Relaxed structures: P-43m Cu3NbS4(110) on I-42d CuInS2(110)

2 cells of Cu3NbS4(110) on 2 of CuInS2(110), with [1-10] along [1-10]; the film is strained by +1.9% and +0.9% in the plane and −0.7% along its normal. The learned potential PET-MAD placed the film on the substrate, for up to three pairs of terminations. DFT then relaxed up to 6 Å on each side of the interface, with the rest of the substrate held and the rest of the film rigid, and the same atoms of each slab alone.

The interface (54 Cu, 24 In, 10 Nb and 88 S atoms), relaxed in r2SCAN+rVV10:
176
Lattice="4.4591 6.3681 0 -9.0945 6.3681 0 0 0 56" pbc="T T F"
S 1.046 3.769 6.773
S -1.272 10.137 6.773
S -1.075 0.843 6.897
S -3.393 7.211 6.897
In -5.427 5.997 7.505
In 1.35 5.997 7.505
Cu -0.854 2.984 7.573
Cu -3.172 9.352 7.573
Cu -4.719 3.312 8.755
Cu 2.058 3.312 8.755
S -2.435 3.916 8.842
S -4.753 10.284 8.842
In -9.027 6.399 8.922
In -2.251 6.399 8.922
S -6.765 7.344 9.062
S 0.012 7.344 9.062
S -5.639 4.064 10.748
S 1.138 4.064 10.748
In -1.183 3.179 10.857
Cu -5.688 6.367 10.857
Cu 1.089 6.367 10.857
In -3.501 9.547 10.857
S -3.504 7.072 10.982
S 3.273 7.072 10.982
S -6.908 7.072 12.694
S -0.131 7.072 12.694
Cu 0 0 12.806
In -4.547 3.184 12.806
In 2.229 3.184 12.806
Cu -2.318 6.368 12.806
S -2.231 4.072 12.919
S -4.549 10.441 12.919
S -1.072 0.888 14.637
S -3.39 7.256 14.637
Cu -1.159 3.184 14.75
In -5.706 6.368 14.75
In 1.071 6.368 14.75
Cu -3.477 9.552 14.75
S 1.028 3.888 14.863
S -1.29 10.256 14.863
S -2.36 3.888 16.581
S -4.678 10.256 16.581
In 0 0 16.694
Cu -4.547 3.184 16.694
Cu 2.23 3.184 16.694
In -2.318 6.368 16.694
S -6.778 7.256 16.806
S -0.001 7.257 16.806
S -5.619 4.072 18.524
S 1.157 4.073 18.524
In -1.159 3.184 18.637
Cu -5.706 6.368 18.637
Cu 1.071 6.368 18.637
In -3.477 9.552 18.637
S -3.519 7.072 18.75
S 3.257 7.072 18.75
S -6.908 7.072 20.468
S -0.131 7.072 20.468
Cu 0 0 20.581
In -4.547 3.184 20.581
In 2.23 3.184 20.581
Cu -2.318 6.368 20.581
S -2.231 4.072 20.693
S -4.549 10.441 20.693
S -1.072 0.888 22.411
S -3.39 7.256 22.411
Cu -1.159 3.184 22.524
In -5.706 6.368 22.524
In 1.071 6.368 22.524
Cu -3.477 9.552 22.524
S 1.028 3.888 22.637
S -1.29 10.256 22.637
S -2.357 3.89 24.342
S -4.675 10.271 24.353
In -0.001 0.017 24.471
Cu -4.534 3.183 24.457
Cu 2.23 3.198 24.477
In -2.332 6.368 24.473
S -6.775 7.264 24.59
S -0.012 7.26 24.576
S -5.571 4.139 26.274
S 1.132 4.116 26.283
In -1.182 3.2 26.426
Cu 1.051 6.42 26.435
In -3.395 9.606 26.383
S -3.584 7.128 26.505
S 3.239 7.09 26.51
Cu -5.825 6.44 26.552
Cu -2.076 6.2 27.831
In -6.723 9.111 27.884
In -4.399 3.122 28.216
Cu 0.028 0.059 28.313
S -0.084 7.041 28.307
S -4.69 10.456 28.359
S -2.164 4.091 28.491
S -6.87 6.857 28.508
Cu 1.146 7.007 30.124
S -1.061 0.943 30.191
S -5.684 3.982 30.244
Cu -3.475 10.187 30.16
Nb -2.044 1.993 32.026
Nb -6.604 5.199 32.037
Cu 0.196 0.378 32.149
S -2.177 4.279 32.113
S -6.692 7.474 32.122
S 0.22 7.562 32.136
Cu -4.372 3.499 32.202
S -4.353 10.81 32.151
S -0.967 1.267 33.958
Cu -1.01 3.614 33.985
S -5.541 4.45 33.958
S 1.24 4.435 34.027
Cu -5.546 6.794 33.99
Cu 1.328 6.801 34.015
S -3.307 7.625 34.023
Cu -3.245 9.998 34.006
Cu 2.411 3.625 35.905
S -2.045 4.441 35.899
Nb 0.132 5.214 35.898
Cu -2.136 6.809 35.905
S 0.116 7.525 35.902
S -6.593 7.625 35.899
Nb -4.415 8.398 35.898
S -4.432 10.709 35.902
S -0.996 1.258 37.849
Cu -0.973 3.618 37.814
S -5.543 4.442 37.849
S 1.232 4.44 37.777
Cu -5.52 6.802 37.814
Cu 1.26 6.797 37.813
S -3.315 7.624 37.777
Cu -3.288 9.98 37.813
Cu 0.182 0.441 39.732
Nb -2.097 2.03 39.725
Cu -4.366 3.625 39.732
S -2.114 4.341 39.729
Nb -6.644 5.214 39.725
S -6.661 7.525 39.729
S 0.184 7.625 39.726
S -4.363 10.809 39.726
S -0.997 1.256 41.604
Cu -0.97 3.612 41.64
S -5.545 4.44 41.604
Cu -5.517 6.796 41.64
Cu 1.257 6.802 41.641
Cu -3.291 9.986 41.641
S 1.234 4.442 41.677
S -3.314 7.626 41.677
Cu 2.411 3.625 43.559
S -2.045 4.441 43.553
Nb 0.132 5.214 43.552
Cu -2.136 6.809 43.559
S 0.116 7.525 43.556
S -6.593 7.625 43.553
Nb -4.415 8.398 43.552
S -4.432 10.709 43.556
S 1.24 4.442 45.425
Cu 1.335 6.805 45.424
S -3.307 7.626 45.425
Cu -3.212 9.989 45.424
S -0.979 1.306 45.531
Cu -1.014 3.653 45.497
S -5.526 4.49 45.531
Cu -5.562 6.837 45.497
Cu 0.144 0.367 47.346
Cu -4.403 3.551 47.346
S 0.152 7.571 47.258
S -4.395 10.755 47.258
Nb -2.085 2.021 47.438
S -2.184 4.298 47.386
Nb -6.632 5.205 47.438
S -6.731 7.482 47.386
Cu 1.337 6.482 48.786
Cu -3.211 9.666 48.786
S -1.105 0.882 49.24
S -5.652 4.066 49.24

The strained slab of P-43m Cu3NbS4(110) alone (30 Cu, 10 Nb and 40 S atoms), relaxed in r2SCAN+rVV10:
80
Lattice="4.4591 6.3681 0 -9.0945 6.3681 0 0 0 32" pbc="T T F"
S -1.132 0.96 6.517
S -1.383 10.062 6.756
Cu 1.32 6.527 6.909
S -6.731 7.454 8.186
Nb -2.118 2.054 8.318
S -2.149 4.354 8.342
Nb -6.763 5.136 8.293
Cu 0.137 0.435 8.425
Cu -4.318 3.795 8.523
S 0.149 7.491 8.518
Cu -1.879 8.647 8.627
S -4.494 10.889 8.561
Cu -5.619 6.929 10.127
S -0.984 1.357 10.231
Cu -1.006 3.675 10.221
S -3.286 7.662 10.232
S 1.253 4.451 10.296
S -5.583 4.609 10.29
Cu 1.369 6.817 10.326
Cu -3.278 10.101 10.319
Cu 2.408 3.644 12.163
S -2.048 4.459 12.157
Nb 0.129 5.232 12.156
Cu -2.139 6.827 12.163
S 0.113 7.544 12.16
S -6.596 7.644 12.157
Nb -4.418 8.416 12.156
S -4.435 10.728 12.16
S 1.229 4.459 14.034
S -3.318 7.643 14.034
S -0.999 1.276 14.107
Cu -0.976 3.636 14.072
S -5.546 4.46 14.107
Cu -5.523 6.82 14.072
Cu 1.256 6.815 14.071
Cu -3.291 9.999 14.071
Cu 0.178 0.459 15.99
Nb -2.1 2.048 15.983
Cu -4.369 3.643 15.99
S -2.117 4.36 15.987
Nb -6.647 5.232 15.983
S -6.664 7.544 15.987
S 0.181 7.644 15.984
S -4.366 10.828 15.984
S -1.001 1.275 17.862
Cu -0.973 3.631 17.898
S -5.548 4.459 17.862
S 1.231 4.46 17.934
Cu -5.52 6.815 17.898
Cu 1.254 6.82 17.899
S -3.317 7.644 17.934
Cu -3.294 10.004 17.899
Cu 2.408 3.644 19.817
S -2.048 4.459 19.811
Nb 0.129 5.232 19.81
Cu -2.139 6.827 19.817
S 0.113 7.544 19.814
S -6.596 7.644 19.811
Nb -4.418 8.416 19.81
S -4.435 10.728 19.814
S 1.237 4.46 21.683
Cu 1.332 6.824 21.681
S -3.31 7.644 21.683
Cu -3.215 10.008 21.681
S -0.982 1.325 21.789
Cu -1.017 3.671 21.755
S -5.529 4.508 21.789
Cu -5.565 6.855 21.755
S 0.149 7.589 23.516
S -4.398 10.773 23.516
Cu 0.141 0.385 23.604
Cu -4.406 3.569 23.604
S -2.187 4.316 23.644
S -6.734 7.5 23.644
Nb -2.088 2.039 23.696
Nb -6.635 5.224 23.696
Cu 1.333 6.5 25.044
Cu -3.214 9.684 25.044
S -1.108 0.9 25.498
S -5.655 4.084 25.498
